Relaxed structures: Pm-3m Fe4N(111) on Pm-3m Cu3Au(111)

1 cell of Fe4N(111) on 1 of Cu3Au(111), with [1-10] along [10-1]; the film is strained by −1.7% and −1.7% in the plane and +1.8% along its normal. The learned potential PET-MAD placed the film on the substrate, for up to three pairs of terminations. DFT then relaxed up to 6 Å on each side of the interface, with the rest of the substrate held and the rest of the film rigid, and the same atoms of each slab alone.

The interface (6 Au, 18 Cu, 24 Fe and 6 N atoms), relaxed in r2SCAN+rVV10:
54
Lattice="5.2693 0 0 -2.6347 4.5633 0 0 0 38.4" pbc="T T F"
Au 2.637 1.525 6.621
Cu 0.002 1.471 6.736
Cu -1.36 3.833 6.736
Cu 1.362 3.831 6.737
Cu 1.331 0.769 8.82
Cu 3.94 0.771 8.821
Au 0.002 3.044 8.837
Cu 2.636 3.032 8.819
Au 0.001 0.002 10.955
Cu 2.635 0.004 10.957
Cu 1.32 2.282 10.958
Cu 3.948 2.281 10.957
Cu -0.007 1.528 13.095
Au 2.629 1.525 13.098
Cu -1.321 3.804 13.095
Cu 1.308 3.806 13.098
Cu 1.298 0.771 15.239
Cu 3.931 0.772 15.242
Cu 2.614 3.046 15.246
Au -0.02 3.049 15.259
Cu 2.612 0.042 17.387
Au 5.247 0.012 17.375
Cu 1.305 2.284 17.426
Cu 3.913 2.282 17.422
Fe 2.599 1.463 19.493
Fe -1.249 3.846 19.52
Fe 1.181 3.852 19.525
Fe -0.039 1.555 19.592
N 2.603 3.056 20.57
Fe 5.245 0.001 21.721
Fe 1.303 2.295 21.726
Fe 3.915 2.297 21.724
Fe 2.611 0.01 21.772
N -0.026 1.53 22.851
Fe 1.292 0.766 23.981
Fe 3.93 0.765 23.977
Fe -0.021 3.047 23.979
Fe 2.611 3.047 23.971
N 2.612 0.005 25.11
Fe -0.023 1.526 26.224
Fe 2.612 1.526 26.224
Fe -1.34 3.807 26.224
Fe 1.295 3.807 26.224
N 2.612 3.047 27.338
Fe 2.612 0.005 28.452
Fe 5.247 0.005 28.452
Fe 1.295 2.286 28.452
Fe 3.929 2.286 28.452
N -0.023 1.526 29.566
Fe 1.295 0.765 30.68
Fe 3.929 0.765 30.68
Fe -0.022 3.047 30.68
Fe 2.612 3.047 30.68
N 2.612 0.005 31.794

The slab of Pm-3m Cu3Au(111) alone (6 Au and 18 Cu atoms), relaxed in r2SCAN+rVV10:
24
Lattice="5.2693 0 0 -2.6347 4.5633 0 0 0 24" pbc="T T F"
Au 2.637 1.525 6.596
Cu 0.002 1.471 6.711
Cu -1.36 3.833 6.711
Cu 1.362 3.831 6.712
Cu 1.331 0.769 8.795
Cu 3.94 0.771 8.796
Au 0.002 3.044 8.812
Cu 2.636 3.032 8.794
Au 0.001 0.002 10.93
Cu 2.635 0.004 10.932
Cu 1.32 2.282 10.933
Cu 3.948 2.281 10.931
Cu -0.005 1.523 13.066
Au 2.63 1.524 13.07
Cu -1.325 3.808 13.065
Cu 1.314 3.807 13.066
Cu 1.285 0.773 15.206
Cu 3.93 0.773 15.209
Au -0.028 3.058 15.199
Cu 2.608 3.064 15.206
Cu 2.609 0.065 17.294
Cu 1.336 2.27 17.298
Cu 3.882 2.27 17.294
Au 5.245 0.013 17.381

The strained slab of Pm-3m Fe4N(111) alone (24 Fe and 6 N atoms), relaxed in r2SCAN+rVV10:
30
Lattice="5.2693 0 0 -2.6347 4.5633 0 0 0 25.6" pbc="T T F"
Fe 2.614 1.412 6.658
Fe -1.242 3.863 6.666
Fe 1.21 3.856 6.692
Fe -0.016 1.521 6.787
N 2.628 3.034 7.659
Fe 1.332 2.279 8.874
Fe 3.931 2.28 8.865
Fe 2.632 4.532 8.877
Fe -0.005 4.554 8.9
N -0.008 1.513 9.988
Fe 1.307 0.754 11.117
Fe 3.946 0.753 11.113
Fe -0.008 3.032 11.113
Fe 2.626 3.034 11.106
N -0.008 4.555 12.243
Fe -0.008 1.513 13.357
Fe 2.627 1.513 13.357
Fe -1.325 3.794 13.357
Fe 1.31 3.794 13.357
N 2.627 3.034 14.471
Fe 1.31 2.273 15.585
Fe 3.944 2.273 15.585
Fe -0.008 4.555 15.585
Fe 2.627 4.555 15.585
N -0.008 1.513 16.699
Fe 1.31 0.752 17.813
Fe 3.944 0.752 17.813
Fe -0.008 3.034 17.813
Fe 2.627 3.034 17.813
N -0.008 4.555 18.927

The interface (6 Au, 18 Cu, 24 Fe and 6 N atoms), relaxed in r2SCAN+rVV10:
54
Lattice="5.2693 0 0 -2.6347 4.5633 0 0 0 38.4" pbc="T T F"
Au 2.637 1.525 7.119
Cu 0.002 1.471 7.233
Cu -1.36 3.833 7.234
Cu 1.362 3.831 7.234
Cu 1.331 0.769 9.318
Cu 3.94 0.771 9.319
Au 0.002 3.044 9.335
Cu 2.636 3.032 9.317
Au 0.001 0.002 11.453
Cu 2.635 0.004 11.455
Cu 1.32 2.282 11.456
Cu 3.948 2.281 11.454
Cu -0.007 1.524 13.587
Au 2.629 1.524 13.59
Cu -1.323 3.806 13.585
Cu 1.312 3.807 13.587
Cu 1.304 0.762 15.727
Cu 3.944 0.763 15.73
Au -0.009 3.045 15.727
Cu 2.625 3.05 15.726
Cu 2.632 0.103 17.879
Cu 1.408 2.224 17.874
Cu 3.856 2.224 17.878
Au 2.631 4.56 17.879
N -0.003 3.036 19.003
Fe -0.002 1.541 20.121
Fe -1.296 3.783 20.126
Fe 1.293 3.783 20.12
Fe 2.63 1.516 20.289
N 2.632 4.556 21.235
Fe 1.31 0.747 22.385
Fe 3.955 0.749 22.382
Fe -0.001 3.033 22.372
Fe 2.635 3.04 22.384
N 2.635 1.511 23.509
Fe 1.317 2.271 24.635
Fe 3.953 2.27 24.635
Fe 0.001 4.553 24.635
Fe 2.634 4.553 24.623
N 0 3.032 25.768
Fe 0 1.511 26.882
Fe 2.634 1.511 26.882
Fe -1.317 3.792 26.882
Fe 1.317 3.792 26.882
N 2.635 4.553 27.996
Fe 1.317 0.75 29.11
Fe 3.952 0.75 29.11
Fe 0 3.032 29.11
Fe 2.634 3.032 29.11
N 2.634 1.511 30.224
Fe 1.317 2.271 31.338
Fe 3.952 2.271 31.338
Fe 0 4.553 31.338
Fe 2.635 4.553 31.338

The strained slab of Pm-3m Fe4N(111) alone (24 Fe and 6 N atoms), relaxed in r2SCAN+rVV10:
30
Lattice="5.2693 0 0 -2.6347 4.5633 0 0 0 25.6" pbc="T T F"
N -0.001 3.03 6.662
Fe 0.002 1.537 7.693
Fe -1.281 3.77 7.708
Fe 1.295 3.776 7.691
Fe 2.628 1.512 8.068
N 2.636 4.55 8.819
Fe 1.299 0.742 10.002
Fe 3.962 0.742 9.992
Fe -0.005 3.032 9.963
Fe 2.629 3.048 10.001
N 2.633 1.509 11.116
Fe 1.317 2.269 12.233
Fe 3.955 2.266 12.229
Fe 0.004 4.549 12.23
Fe 2.638 4.548 12.223
N -0.002 3.03 13.357
Fe -0.002 1.509 14.471
Fe 2.633 1.509 14.471
Fe -1.319 3.791 14.471
Fe 1.315 3.791 14.471
N 2.633 4.551 15.585
Fe 1.315 0.748 16.699
Fe 3.95 0.748 16.699
Fe -0.002 3.03 16.699
Fe 2.633 3.03 16.699
N 2.633 1.509 17.813
Fe 1.315 2.269 18.927
Fe 3.95 2.269 18.927
Fe -0.002 4.551 18.927
Fe 2.633 4.551 18.927
